Relaxed point defects in Ga3PSe2 (R3m)

Each is one defect in a periodic cell, named by the atoms that it adds and removes. Nearby atoms may have rearranged, and its site needn't be the most stable one. Unless it was free, the lattice is the bulk crystal's, which may come from another functional.

One interstitial Se atom (Ga24P8Se17, charge -1, atomic moments summing to 0.6 μB), loosely relaxed in r2SCAN+rVV10:
49
Lattice="1.8989 -9.8672 0 -9.4947 -3.2891 0 0 -4.3854 -11.1047" pbc="T T T"
Ga -1.989 -5.484 -11.049
P -5.72 -16.479 -10.662
P -7.64 -13.217 -10.659
P -3.831 -13.19 -10.657
P -5.721 -9.884 -10.671
P 0.011 -6.627 -10.687
P -1.93 -9.904 -10.63
P -3.926 -6.619 -10.456
P -0.075 -13.109 -10.433
Ga -7.661 -13.226 -8.35
Ga -3.834 -13.211 -8.366
Ga -5.746 -9.891 -8.363
Ga -7.627 -6.655 -8.361
Ga -0.02 -6.63 -8.384
Ga -1.944 -9.895 -8.318
Ga -0.068 -13.122 -8.157
Ga -3.925 -6.631 -8.183
Se -5.733 -14.324 -7.273
Se -7.625 -11.026 -7.259
Se -3.864 -11.022 -7.262
Se -1.932 -7.684 -7.235
Se -0.023 -4.452 -7.233
Se -0.052 -10.921 -7.098
Se -5.81 -7.765 -7.118
Se -3.883 -4.412 -7.135
Se -2.492 -9.535 -4.483
Se -7.316 -13.098 -4.255
Se -1.812 -3.576 -4.221
Se -3.693 -13.076 -4.012
Se -0.036 -6.739 -4.018
Se -7.588 -6.61 -4.004
Se -5.9 -9.877 -3.915
Se -3.909 -6.434 -3.914
Ga -0.898 -1.67 -2.981
Ga -3.81 -10.846 -2.948
Ga -2.016 -7.75 -2.936
Ga 0.036 -4.547 -2.898
Ga -7.472 -4.367 -2.916
Ga -7.706 -11.121 -2.814
Ga -5.719 -7.687 -2.826
Ga -3.733 -4.247 -2.809
Se -0.849 -10.488 -2.11
Ga -3.819 -10.977 -0.473
Ga -1.938 -7.717 -0.452
Ga -7.606 -4.391 -0.467
Ga -7.677 -11.065 -0.363
Ga -5.734 -7.709 -0.39
Ga -3.795 -4.355 -0.361
Ga -0.041 -4.447 -0.441

One interstitial Se atom (Ga24P8Se17, charge -3, atomic moments summing to 0.7 μB), loosely relaxed in r2SCAN+rVV10:
49
Lattice="1.8989 -9.8672 0 -9.4947 -3.2891 0 0 -4.3854 -11.1047" pbc="T T T"
P -3.856 -13.162 -10.914
P -5.684 -16.397 -10.766
P -7.613 -13.141 -10.686
P -5.69 -9.842 -10.7
P -3.802 -6.592 -10.717
P 0.025 -6.557 -10.725
P -1.91 -9.93 -10.641
P -0.048 -13.185 -10.512
Ga -3.651 -13.943 -8.745
Ga -7.513 -13.039 -8.392
Ga -5.683 -9.706 -8.395
Ga -7.613 -6.462 -8.447
Ga -0.006 -6.546 -8.408
Ga -4.186 -6.079 -8.441
Ga -1.878 -10.001 -8.276
Ga -0.126 -13.184 -8.126
Se -1.817 -7.724 -7.522
Se -5.667 -14.16 -7.354
Se -2.418 -12.426 -7.4
Se 0.123 -4.346 -7.369
Se -7.542 -10.861 -7.347
Se -5.806 -7.533 -7.321
Se 0.253 -10.85 -7.229
Se -3.973 -10.169 -6.893
Se -2.987 -5.06 -6.621
Se -3.769 -13.237 -4.138
Se -1.853 -9.878 -4.096
Se -7.645 -6.551 -4.077
Se -0.01 -6.557 -4.073
Se -7.589 -13.118 -4.013
Se -5.773 -9.877 -3.983
Se -3.794 -6.663 -3.958
Se -1.884 -3.25 -3.982
Ga -3.777 -11.027 -3.011
Ga -5.772 -7.659 -2.882
Ga -1.842 -7.726 -2.857
Ga -7.565 -4.366 -2.897
Ga -3.787 -4.419 -2.873
Ga -7.668 -10.949 -2.811
Ga 0.012 -10.924 -2.83
Ga 0.002 -4.392 -2.85
Ga -3.757 -10.99 -0.609
Ga -5.769 -7.638 -0.483
Ga -7.582 -4.357 -0.464
Ga -7.684 -10.983 -0.366
Ga -1.868 -7.71 -0.427
Ga -3.76 -4.398 -0.432
Ga -0.041 -4.397 -0.4
Ga -1.913 -1.072 -0.393

Ga in place of one P atom (Ga25P7Se16, charge +2), relaxed in r2SCAN+rVV10:
48
Lattice="1.8989 -9.8672 0 -9.4947 -3.2891 0 0 -4.3854 -11.1047" pbc="T T T"
P -5.718 -16.456 -10.614
P -7.626 -13.179 -10.602
P -3.774 -13.161 -10.612
Ga -0.236 -13.022 -10.626
P -5.714 -9.867 -10.602
P -1.903 -9.853 -10.621
P 0.01 -6.578 -10.604
P -3.812 -6.536 -10.599
Ga -7.578 -13.235 -8.273
Ga -3.745 -13.199 -8.285
Ga -1.871 -9.957 -8.302
Ga -5.683 -9.926 -8.297
Ga -7.579 -6.619 -8.286
Ga -3.775 -6.623 -8.271
Ga 0.02 -6.638 -8.278
Ga 0.092 -13.3 -8.228
Se -5.657 -14.302 -7.201
Se -7.576 -11.039 -7.206
Se -3.776 -11.015 -7.194
Se 0.027 -11.035 -7.177
Se -1.875 -7.752 -7.217
Se -5.676 -7.731 -7.216
Se -3.781 -4.46 -7.136
Se 0.092 -4.48 -7.114
Se -3.894 -6.461 -4.144
Se -0.034 -6.5 -4.05
Se -7.585 -13.126 -4.034
Se -3.815 -13.105 -4.013
Se -5.699 -9.812 -4.016
Se -1.934 -9.811 -4.033
Se -7.611 -6.532 -4.001
Se -1.912 -3.225 -3.938
Ga -7.637 -10.925 -2.998
Ga -2.014 -7.556 -3.039
Ga -3.813 -10.937 -2.863
Ga -0.013 -10.84 -2.937
Ga -5.688 -7.613 -2.878
Ga -3.835 -4.348 -2.853
Ga -7.575 -4.357 -2.842
Ga 0.016 -4.333 -2.843
Ga -7.378 -10.843 -0.568
Ga -2.077 -7.538 -0.645
Ga -1.878 -1.32 -0.501
Ga -3.798 -10.939 -0.42
Ga -5.656 -7.66 -0.418
Ga -7.594 -4.389 -0.404
Ga -3.812 -4.401 -0.402
Ga -0.006 -4.404 -0.406

Ga in place of one P atom (Ga25P7Se16, charge +4), relaxed in r2SCAN+rVV10:
48
Lattice="1.8989 -9.8672 0 -9.4947 -3.2891 0 0 -4.3854 -11.1047" pbc="T T T"
Ga 0.014 -13.126 -10.874
P -5.686 -16.464 -10.659
P 0.012 -6.585 -10.654
P -7.678 -13.214 -10.573
P -3.875 -13.182 -10.597
P -5.73 -9.865 -10.6
P -1.924 -9.812 -10.6
P -3.804 -6.501 -10.582
Ga -3.846 -13.126 -8.262
Ga -0.089 -13.105 -8.292
Ga -5.739 -9.854 -8.289
Ga -1.957 -9.852 -8.264
Ga -3.817 -6.558 -8.251
Ga -0.052 -6.592 -8.321
Ga -7.61 -6.544 -8.327
Ga -7.622 -13.162 -8.245
Se -0.048 -4.361 -7.307
Se -5.723 -14.259 -7.184
Se -7.647 -10.952 -7.216
Se -3.841 -10.948 -7.183
Se -0.052 -10.949 -7.177
Se -5.733 -7.655 -7.217
Se -1.927 -7.663 -7.185
Se -3.84 -4.354 -7.186
Se -7.521 -13.191 -4.043
Se -3.74 -13.174 -4.028
Se -5.629 -9.856 -4.016
Se -1.86 -9.88 -4.02
Se -7.55 -6.598 -4.03
Se 0.036 -6.574 -4.018
Se -1.853 -3.321 -3.981
Se -3.736 -6.598 -3.808
Ga -7.548 -10.988 -3.038
Ga 0.061 -10.954 -3.007
Ga -3.762 -11.004 -2.878
Ga -1.766 -7.737 -2.91
Ga -7.51 -4.425 -2.874
Ga 0.075 -4.379 -2.859
Ga -5.713 -7.7 -2.816
Ga -3.771 -4.343 -2.809
Ga -7.307 -10.834 -0.591
Ga -1.879 -1.386 -0.555
Ga -3.772 -10.948 -0.434
Ga -5.756 -7.664 -0.386
Ga -2.201 -7.517 -0.434
Ga -7.586 -4.397 -0.43
Ga -3.852 -4.357 -0.376
Ga -0.004 -4.424 -0.423

Ga in place of one P atom (Ga25P7Se16, charge -4), loosely relaxed in r2SCAN+rVV10:
48
Lattice="1.8989 -9.8672 0 -9.4947 -3.2891 0 0 -4.3854 -11.1047" pbc="T T T"
P -5.647 -16.371 -10.692
P -7.565 -13.091 -10.731
Ga 0.082 -13.045 -10.677
P -5.681 -9.796 -10.659
P -3.77 -6.516 -10.656
P -3.827 -13.087 -10.586
P -1.914 -9.791 -10.632
P 0.029 -6.561 -10.634
Ga -7.691 -14.292 -8.703
Ga -7.963 -6.295 -8.382
Ga -3.831 -13.167 -8.258
Ga -0.002 -13.184 -8.308
Ga -1.867 -9.859 -8.321
Ga -5.796 -9.843 -8.333
Ga -3.88 -6.565 -8.344
Ga 0.086 -6.58 -8.307
Se -7.584 -11.052 -7.353
Se -5.808 -7.63 -7.356
Se -3.814 -10.909 -7.278
Se -1.921 -7.637 -7.285
Se -3.846 -4.434 -7.172
Se -0.117 -10.924 -7.067
Se 0 -4.472 -7.092
Se -5.55 -14.15 -6.97
Se -5.61 -9.742 -4.095
Se -3.813 -6.464 -4.054
Se -7.58 -13.108 -4.028
Se -1.862 -9.767 -3.954
Se -7.585 -6.515 -3.95
Se -0.002 -6.516 -3.995
Se -1.901 -3.237 -4.049
Se -3.777 -13.044 -3.928
Ga -7.511 -10.872 -2.908
Ga 0.042 -10.93 -2.774
Ga -3.77 -10.823 -2.8
Ga -5.639 -7.608 -2.824
Ga -1.933 -7.557 -2.759
Ga -7.6 -4.301 -2.812
Ga -3.758 -4.315 -2.82
Ga -0.023 -4.331 -2.824
Ga -7.524 -10.887 -0.513
Ga -3.765 -10.88 -0.359
Ga -5.683 -7.605 -0.37
Ga 0.009 -4.354 -0.382
Ga -7.593 -4.319 -0.376
Ga -3.786 -4.304 -0.367
Ga -1.891 -7.629 -0.312
Ga -1.845 -1.014 -0.331

Ga in place of one P atom (Ga25P7Se16, charge +1, atomic moments summing to 0.6 μB), relaxed in r2SCAN+rVV10:
48
Lattice="1.8989 -9.8672 0 -9.4947 -3.2891 0 0 -4.3854 -11.1047" pbc="T T T"
P -5.676 -16.467 -10.623
P -7.663 -13.242 -10.631
P -3.822 -13.15 -10.61
Ga -0.149 -13.065 -10.58
P -5.693 -9.87 -10.636
P -1.922 -9.834 -10.62
P 0.038 -6.597 -10.614
P -3.763 -6.469 -10.619
Ga -7.617 -13.238 -8.305
Ga -3.778 -13.198 -8.291
Ga -5.692 -9.912 -8.332
Ga -1.887 -9.917 -8.304
Ga -7.614 -6.622 -8.301
Ga -3.78 -6.573 -8.292
Ga 0 -6.601 -8.292
Ga 0.014 -13.246 -8.19
Se -5.679 -7.716 -7.252
Se -5.696 -14.302 -7.216
Se -7.587 -11.028 -7.249
Se -3.795 -10.999 -7.211
Se -1.893 -7.71 -7.215
Se -0.005 -10.979 -7.139
Se 0.064 -4.462 -7.109
Se -3.84 -4.447 -7.093
Se -7.563 -13.135 -4.08
Se -3.867 -6.492 -4.065
Se -3.811 -13.105 -4.005
Se -5.679 -9.816 -4.044
Se -1.917 -9.812 -4.016
Se -7.603 -6.539 -4.005
Se -0.02 -6.534 -4.03
Se -1.899 -3.26 -4.001
Ga -7.593 -10.942 -2.992
Ga 0.02 -10.89 -2.969
Ga -3.802 -10.928 -2.857
Ga -5.701 -7.64 -2.863
Ga -1.974 -7.586 -2.928
Ga 0.015 -4.352 -2.855
Ga -3.812 -4.334 -2.853
Ga -7.582 -4.357 -2.848
Ga -7.43 -10.976 -0.566
Ga -2.029 -7.583 -0.522
Ga -1.792 -1.242 -0.541
Ga -3.789 -10.923 -0.414
Ga -5.705 -7.693 -0.408
Ga -7.576 -4.394 -0.406
Ga -0.019 -4.413 -0.415
Ga -3.791 -4.348 -0.401

Ga in place of one P atom (Ga25P7Se16, charge +3, atomic moments summing to 0.7 μB), relaxed in r2SCAN+rVV10:
48
Lattice="1.8989 -9.8672 0 -9.4947 -3.2891 0 0 -4.3854 -11.1047" pbc="T T T"
P -5.767 -16.455 -10.63
P -7.662 -13.187 -10.595
P -3.8 -13.193 -10.585
P -5.722 -9.87 -10.632
P -1.876 -9.87 -10.586
P -3.821 -6.521 -10.604
P -0.034 -6.535 -10.63
Ga 0.203 -13.178 -10.497
Ga -7.632 -13.203 -8.262
Ga -3.802 -13.174 -8.255
Ga -5.716 -9.888 -8.326
Ga -1.925 -9.898 -8.257
Ga -7.632 -6.575 -8.294
Ga -3.817 -6.574 -8.271
Ga -0.042 -6.593 -8.295
Ga -0.036 -13.172 -8.054
Se -5.716 -14.268 -7.192
Se -7.619 -10.986 -7.247
Se -3.827 -10.985 -7.195
Se -5.724 -7.694 -7.243
Se -1.928 -7.689 -7.204
Se -0.034 -10.937 -7.085
Se -3.859 -4.428 -7.082
Se 0.037 -4.437 -7.128
Se -7.541 -13.148 -4.065
Se -1.901 -9.86 -4.056
Se -5.636 -9.818 -4.096
Se 0.009 -6.528 -4.058
Se -3.775 -13.141 -4.002
Se -7.562 -6.569 -4.011
Se -3.794 -6.54 -3.991
Se -1.876 -3.292 -4.017
Ga -7.549 -10.925 -3.075
Ga 0.031 -10.923 -3.028
Ga -1.858 -7.672 -2.998
Ga -3.801 -10.957 -2.888
Ga -5.676 -7.677 -2.862
Ga -7.555 -4.388 -2.865
Ga 0.043 -4.347 -2.871
Ga -3.777 -4.353 -2.845
Ga -7.377 -10.816 -0.659
Ga -2.164 -7.536 -0.573
Ga -1.923 -1.319 -0.605
Ga -3.819 -10.96 -0.434
Ga -5.689 -7.685 -0.412
Ga -7.605 -4.388 -0.424
Ga -3.8 -4.396 -0.397
Ga -0.012 -4.387 -0.425

Ga in place of one P atom (Ga25P7Se16, charge -3, atomic moments summing to 0.6 μB), loosely relaxed in r2SCAN+rVV10:
48
Lattice="1.8989 -9.8672 0 -9.4947 -3.2891 0 0 -4.3854 -11.1047" pbc="T T T"
P -7.544 -13.06 -10.789
P -5.652 -16.372 -10.66
P -5.667 -9.76 -10.657
P -3.747 -6.462 -10.651
P -3.806 -13.071 -10.625
P -1.917 -9.765 -10.621
P 0.03 -6.549 -10.625
Ga 0.116 -12.978 -10.529
Ga -7.844 -14.333 -8.839
Ga -3.881 -13.187 -8.317
Ga -5.814 -9.906 -8.346
Ga -1.905 -9.867 -8.308
Ga -7.719 -6.55 -8.331
Ga -3.852 -6.565 -8.345
Ga 0.067 -6.595 -8.301
Ga -0.101 -13.203 -8.184
Se -7.607 -11.073 -7.35
Se -3.853 -10.96 -7.273
Se -5.742 -7.697 -7.293
Se -1.93 -7.639 -7.253
Se -5.755 -14.253 -7.226
Se -3.959 -4.467 -7.112
Se 0.017 -4.459 -7.097
Se -0.153 -10.934 -7.041
Se -7.566 -13.104 -4.058
Se -5.613 -9.737 -4.077
Se -3.781 -13.044 -3.957
Se -7.572 -6.492 -3.967
Se -3.774 -6.452 -4.02
Se 0.019 -6.501 -3.995
Se -1.888 -3.198 -4.021
Se -1.864 -9.757 -3.935
Ga -7.505 -10.893 -2.933
Ga 0.058 -10.882 -2.766
Ga -3.773 -10.837 -2.806
Ga -5.631 -7.582 -2.84
Ga -7.592 -4.287 -2.82
Ga -3.755 -4.285 -2.818
Ga 0 -4.31 -2.832
Ga -1.891 -7.551 -2.742
Ga -7.502 -10.875 -0.531
Ga -3.767 -10.878 -0.361
Ga -5.654 -7.557 -0.397
Ga -7.594 -4.318 -0.378
Ga -3.771 -4.257 -0.363
Ga 0.002 -4.334 -0.391
Ga -1.846 -7.601 -0.293
Ga -1.801 -0.936 -0.311

Ga in place of one Se atom (Ga25P8Se15, charge +1), relaxed in r2SCAN+rVV10:
48
Lattice="1.8989 -9.8672 0 -9.4947 -3.2891 0 0 -4.3854 -11.1047" pbc="T T T"
P -7.55 -13.187 -10.664
P -3.79 -13.157 -10.652
P -0.004 -13.158 -10.705
P -5.713 -9.877 -10.669
P -1.891 -9.846 -10.712
P -0.006 -6.61 -10.692
P -5.699 -16.464 -10.646
P -3.837 -6.563 -10.599
Ga -7.568 -13.186 -8.365
Ga -0.003 -13.177 -8.395
Ga -5.705 -9.875 -8.36
Ga -1.912 -9.865 -8.403
Ga -0.011 -6.614 -8.378
Ga -3.797 -13.169 -8.343
Ga -7.602 -6.6 -8.338
Ga -3.814 -6.587 -8.292
Se -7.597 -10.994 -7.27
Se -3.792 -10.966 -7.273
Se -0.009 -10.981 -7.306
Se -0.023 -4.418 -7.258
Se -5.686 -14.281 -7.23
Se -5.712 -7.702 -7.22
Se -1.894 -7.701 -7.247
Se -3.779 -4.377 -7.224
Se -3.976 -13.063 -4.062
Se -7.485 -6.552 -4.064
Se 0.065 -6.635 -4.058
Se -7.728 -13.274 -4.033
Se -5.723 -9.814 -4.049
Se -2.026 -9.741 -4.044
Se -3.73 -6.366 -4.028
Ga -1.803 -3.38 -3.608
Ga -7.583 -10.988 -2.873
Ga -5.633 -7.612 -2.873
Ga -1.893 -7.543 -2.853
Ga 0.217 -4.467 -2.915
Ga -7.687 -4.409 -2.853
Ga -3.874 -10.897 -2.848
Ga -0.24 -10.763 -2.807
Ga -4.091 -4.199 -2.813
Ga -7.573 -10.989 -0.427
Ga -3.818 -10.959 -0.403
Ga -5.669 -7.678 -0.425
Ga -1.911 -7.664 -0.421
Ga -7.61 -4.389 -0.415
Ga 0.066 -4.425 -0.443
Ga -3.822 -4.349 -0.362
Ga -1.931 -1.136 -0.35

Ga in place of one Se atom (Ga25P8Se15, charge +3), relaxed in r2SCAN+rVV10:
48
Lattice="1.8989 -9.8672 0 -9.4947 -3.2891 0 0 -4.3854 -11.1047" pbc="T T T"
P 0.007 -13.178 -10.785
P -3.802 -13.155 -10.66
P -5.693 -16.451 -10.646
P -7.565 -13.193 -10.624
P -5.718 -9.894 -10.587
P -1.897 -9.885 -10.636
P -3.828 -6.565 -10.588
P 0.03 -6.583 -10.624
Ga 0.052 -13.209 -8.49
Ga -3.832 -13.14 -8.352
Ga -7.521 -13.169 -8.314
Ga -5.729 -9.889 -8.273
Ga -1.925 -9.898 -8.327
Ga -3.798 -6.665 -8.272
Ga -7.585 -6.593 -8.334
Ga 0.005 -6.615 -8.303
Se 0.007 -11.052 -7.317
Se -3.754 -4.36 -7.309
Se -0.02 -4.396 -7.254
Se -5.662 -14.287 -7.196
Se -7.608 -11.012 -7.179
Se -3.798 -10.986 -7.206
Se -5.713 -7.696 -7.183
Se -1.884 -7.726 -7.197
Ga -0.907 -12.749 -5.019
Se -5.645 -9.816 -4.075
Se -7.601 -6.541 -4.078
Se -3.78 -6.46 -4.061
Se 0.018 -6.512 -4.062
Se -7.606 -13.152 -4.047
Se -3.775 -13.097 -4.039
Se -1.885 -9.803 -4.033
Ga -7.519 -10.905 -2.888
Ga -5.678 -7.662 -2.87
Ga -1.885 -7.536 -2.85
Ga -3.783 -10.896 -2.829
Ga -0.003 -10.685 -2.756
Ga -7.639 -4.401 -2.836
Ga 0.382 -4.548 -2.695
Ga -4.161 -4.533 -2.636
Ga -7.559 -10.972 -0.438
Ga -3.811 -10.957 -0.386
Ga -5.696 -7.672 -0.399
Ga -1.923 -7.678 -0.417
Ga -7.568 -4.378 -0.373
Ga 0.018 -4.395 -0.27
Ga -1.901 -1.191 -0.321
Ga -3.814 -4.379 -0.228

Ga in place of one Se atom (Ga25P8Se15, charge -3), loosely relaxed in r2SCAN+rVV10:
48
Lattice="1.8989 -9.8672 0 -9.4947 -3.2891 0 0 -4.3854 -11.1047" pbc="T T T"
P -7.619 -13.165 -10.655
P -3.815 -13.15 -10.685
P -5.728 -9.861 -10.652
P -1.918 -9.869 -10.691
P -3.808 -6.571 -10.66
P -5.726 -16.423 -10.615
P -0.006 -13.152 -10.583
P -0.023 -6.582 -10.636
Ga -3.815 -13.213 -8.374
Ga -1.878 -9.866 -8.377
Ga -7.599 -13.164 -8.327
Ga -5.717 -9.88 -8.329
Ga -3.814 -6.605 -8.333
Ga -0.031 -6.164 -8.266
Ga 0.395 -13.401 -8.223
Ga -8 -6.802 -8.234
Se -5.691 -14.256 -7.306
Se -7.602 -10.981 -7.315
Se -3.782 -10.997 -7.313
Se -0.022 -10.965 -7.313
Se -5.696 -7.699 -7.309
Se -1.908 -7.712 -7.329
Se -3.818 -4.396 -7.329
Ga 0.014 -4.456 -6.471
Se -0.005 -6.548 -4.056
Se -7.597 -13.132 -4.011
Se -3.803 -13.12 -4.025
Se -5.699 -9.842 -4.001
Se -1.899 -9.837 -4.039
Se -3.802 -6.555 -3.997
Se -7.587 -6.53 -3.996
Se -1.916 -3.251 -3.976
Ga -7.606 -10.943 -2.834
Ga -3.783 -10.934 -2.837
Ga -0.01 -10.912 -2.821
Ga -5.695 -7.65 -2.834
Ga -1.87 -7.659 -2.842
Ga -3.819 -4.361 -2.835
Ga 0.01 -4.371 -2.843
Ga -7.583 -4.337 -2.813
Ga -7.624 -10.987 -0.396
Ga -3.832 -10.978 -0.396
Ga -5.729 -7.67 -0.398
Ga -1.87 -7.7 -0.391
Ga -3.83 -4.378 -0.4
Ga -0.007 -4.363 -0.402
Ga -7.644 -4.35 -0.378
Ga -1.895 -1.062 -0.388

Ga in place of one Se atom (Ga25P8Se15, charge -2, atomic moments summing to 0.5 μB), loosely relaxed in r2SCAN+rVV10:
48
Lattice="1.8989 -9.8672 0 -9.4947 -3.2891 0 0 -4.3854 -11.1047" pbc="T T T"
P -7.606 -13.17 -10.677
P -3.807 -13.146 -10.713
P -5.711 -9.865 -10.664
P -1.907 -9.871 -10.704
P -3.796 -6.575 -10.669
P -5.699 -16.435 -10.604
P -0.016 -13.159 -10.609
P -0.006 -6.59 -10.586
Ga -7.587 -13.197 -8.361
Ga -3.811 -13.191 -8.41
Ga -1.896 -9.884 -8.4
Ga -3.784 -6.6 -8.354
Ga -5.698 -9.885 -8.346
Ga 0.161 -13.266 -8.234
Ga -7.744 -6.675 -8.224
Ga -0.002 -6.458 -8.198
Se -5.663 -14.224 -7.288
Se -7.541 -11.047 -7.276
Se -3.776 -11.007 -7.311
Se -0.031 -10.926 -7.29
Se -1.929 -7.759 -7.283
Se -5.63 -7.713 -7.278
Se -3.866 -4.406 -7.3
Ga 0.017 -4.428 -6.949
Se -7.586 -13.14 -4.021
Se -3.807 -13.133 -4.016
Se -5.689 -9.851 -4.013
Se -1.884 -9.861 -4.02
Se -3.795 -6.557 -4.034
Se -7.599 -6.54 -4.035
Se 0.02 -6.544 -4.044
Se -1.898 -3.264 -4.016
Ga -1.875 -7.657 -2.875
Ga -5.695 -7.649 -2.871
Ga -3.803 -4.371 -2.863
Ga 0.015 -4.362 -2.856
Ga -7.583 -10.957 -2.838
Ga -3.782 -10.946 -2.842
Ga 0.024 -10.94 -2.83
Ga -7.593 -4.359 -2.819
Ga -7.608 -10.999 -0.392
Ga -3.819 -10.978 -0.406
Ga -5.72 -7.667 -0.428
Ga -1.872 -7.69 -0.434
Ga -7.634 -4.366 -0.365
Ga -3.812 -4.38 -0.421
Ga 0.001 -4.358 -0.409
Ga -1.873 -1.088 -0.379

P in place of one Ga atom (Ga23P9Se16, charge -2), loosely relaxed in r2SCAN+rVV10:
48
Lattice="1.8989 -9.8672 0 -9.4947 -3.2891 0 0 -4.3854 -11.1047" pbc="T T T"
P -0.078 -12.978 -10.806
P -7.619 -13.11 -10.728
P -5.72 -9.845 -10.676
P -1.943 -9.813 -10.698
P -5.716 -16.432 -10.576
P -3.78 -13.119 -10.65
P -0.038 -6.521 -10.592
P -3.814 -6.499 -10.526
P -0.531 -13.091 -8.691
Ga -7.536 -13.33 -8.438
Ga -2.986 -13.09 -8.444
Ga -5.708 -10.027 -8.374
Ga -1.915 -9.815 -8.385
Ga 0.053 -6.497 -8.26
Ga -7.632 -6.632 -8.218
Ga -3.853 -6.568 -8.174
Se -0.056 -11.133 -7.492
Se -5.684 -14.27 -7.361
Se -7.599 -11.15 -7.311
Se -3.725 -11.011 -7.299
Se -5.697 -7.892 -7.276
Se -1.849 -7.68 -7.237
Se 0.181 -4.501 -7.038
Se -4.392 -4.803 -6.711
Se -7.631 -13.142 -4.018
Se -3.85 -13.082 -3.968
Se -5.689 -9.839 -4.015
Se -1.922 -9.845 -4.01
Se -7.594 -6.531 -4.002
Se -3.84 -6.503 -4.032
Se 0.014 -6.531 -3.999
Se -1.938 -3.225 -3.998
Ga -7.58 -10.955 -2.86
Ga -1.949 -7.609 -2.944
Ga -0.013 -4.318 -2.853
Ga -3.811 -10.916 -2.784
Ga -0.022 -10.915 -2.8
Ga -5.692 -7.648 -2.847
Ga -7.625 -4.353 -2.82
Ga -3.833 -4.311 -2.825
Ga -2.014 -7.592 -0.56
Ga -7.548 -10.925 -0.433
Ga -5.678 -7.649 -0.41
Ga -7.642 -4.343 -0.379
Ga -3.834 -4.282 -0.37
Ga -0.04 -4.312 -0.414
Ga -3.819 -10.934 -0.339
Ga -1.936 -1.013 -0.341

P in place of one Ga atom (Ga23P9Se16, charge -4), loosely relaxed in r2SCAN+rVV10:
48
Lattice="1.8989 -9.8672 0 -9.4947 -3.2891 0 0 -4.3854 -11.1047" pbc="T T T"
P -0.121 -13.215 -10.813
P -7.671 -13.18 -10.663
P -5.729 -9.9 -10.722
P -5.718 -16.447 -10.584
P -3.814 -13.139 -10.608
P -1.918 -9.855 -10.638
P -3.803 -6.56 -10.641
P -0.036 -6.553 -10.62
P -0.645 -13.512 -8.747
Ga -2.989 -13.092 -8.385
Ga -5.673 -9.88 -8.403
Ga -3.4 -5.857 -8.399
Ga -7.684 -13.287 -8.324
Ga -1.836 -9.721 -8.301
Ga 0.098 -6.47 -8.267
Ga -7.521 -6.614 -8.215
Se -5.517 -7.74 -7.456
Se -5.721 -14.219 -7.415
Se -7.515 -11.027 -7.351
Se -3.709 -10.938 -7.348
Se -1.885 -7.483 -7.301
Se -0.064 -10.69 -7.096
Se 0.21 -4.433 -7.113
Se -4.563 -4.776 -6.578
Se -7.614 -13.145 -4.057
Se -1.94 -3.331 -4.111
Se -5.742 -9.88 -4.008
Se -1.957 -9.858 -3.994
Se -7.612 -6.558 -4.006
Se -3.864 -6.581 -4.017
Se -0.011 -6.578 -3.98
Se -3.853 -13.106 -3.909
Ga -0.007 -11.014 -2.94
Ga -1.97 -7.644 -2.87
Ga -0.037 -4.354 -2.855
Ga -7.616 -10.996 -2.796
Ga -3.85 -10.917 -2.759
Ga -5.735 -7.7 -2.818
Ga -7.655 -4.374 -2.813
Ga -3.806 -4.379 -2.832
Ga -1.997 -7.652 -0.475
Ga -1.942 -1.157 -0.525
Ga -5.733 -7.731 -0.378
Ga -7.644 -4.362 -0.383
Ga -3.817 -4.371 -0.379
Ga -0.041 -4.353 -0.407
Ga -7.635 -11.007 -0.349
Ga -3.819 -10.943 -0.336

P in place of one Ga atom (Ga23P9Se16, charge -6), loosely relaxed in r2SCAN+rVV10:
48
Lattice="1.8989 -9.8672 0 -9.4947 -3.2891 0 0 -4.3854 -11.1047" pbc="T T T"
P -0.172 -13.162 -10.904
P -3.846 -13.138 -10.682
P -5.697 -9.887 -10.72
P -2.019 -9.839 -10.707
P -5.722 -16.447 -10.577
P -3.825 -6.541 -10.587
P -0.027 -6.536 -10.645
P -7.759 -13.187 -10.488
P -0.707 -13.32 -8.834
Ga -1.1 -10.825 -8.607
Ga -3.159 -13.185 -8.406
Ga -5.439 -9.896 -8.418
Ga -3.139 -5.817 -8.352
Ga 0.137 -6.509 -8.261
Ga -7.451 -6.671 -8.215
Ga -7.641 -13.281 -8.109
Se -5.599 -14.26 -7.406
Se -7.36 -10.954 -7.369
Se -3.528 -10.996 -7.399
Se -5.447 -7.757 -7.439
Se -1.779 -7.583 -7.418
Se 0.213 -4.413 -7.17
Se 0.129 -10.453 -6.565
Se -4.427 -4.777 -6.6
Se -3.971 -13.022 -4.124
Se -1.959 -3.336 -4.077
Se -1.994 -9.894 -4.014
Se -5.777 -9.832 -3.99
Se -3.938 -6.592 -4.035
Se -0.027 -6.575 -3.986
Se -7.648 -6.526 -3.992
Se -7.617 -13.112 -3.914
Ga -0.049 -11.024 -2.899
Ga -2.022 -7.658 -2.939
Ga -3.978 -4.327 -2.914
Ga -3.888 -10.952 -2.788
Ga -5.8 -7.666 -2.765
Ga -0.067 -4.364 -2.808
Ga -7.582 -4.338 -2.788
Ga -7.625 -10.92 -2.736
Ga -2.065 -7.574 -0.574
Ga -3.848 -4.312 -0.49
Ga -1.975 -1.158 -0.487
Ga -3.819 -10.961 -0.354
Ga -7.607 -4.371 -0.365
Ga -0.107 -4.376 -0.366
Ga -7.653 -10.959 -0.291
Ga -5.831 -7.729 -0.305
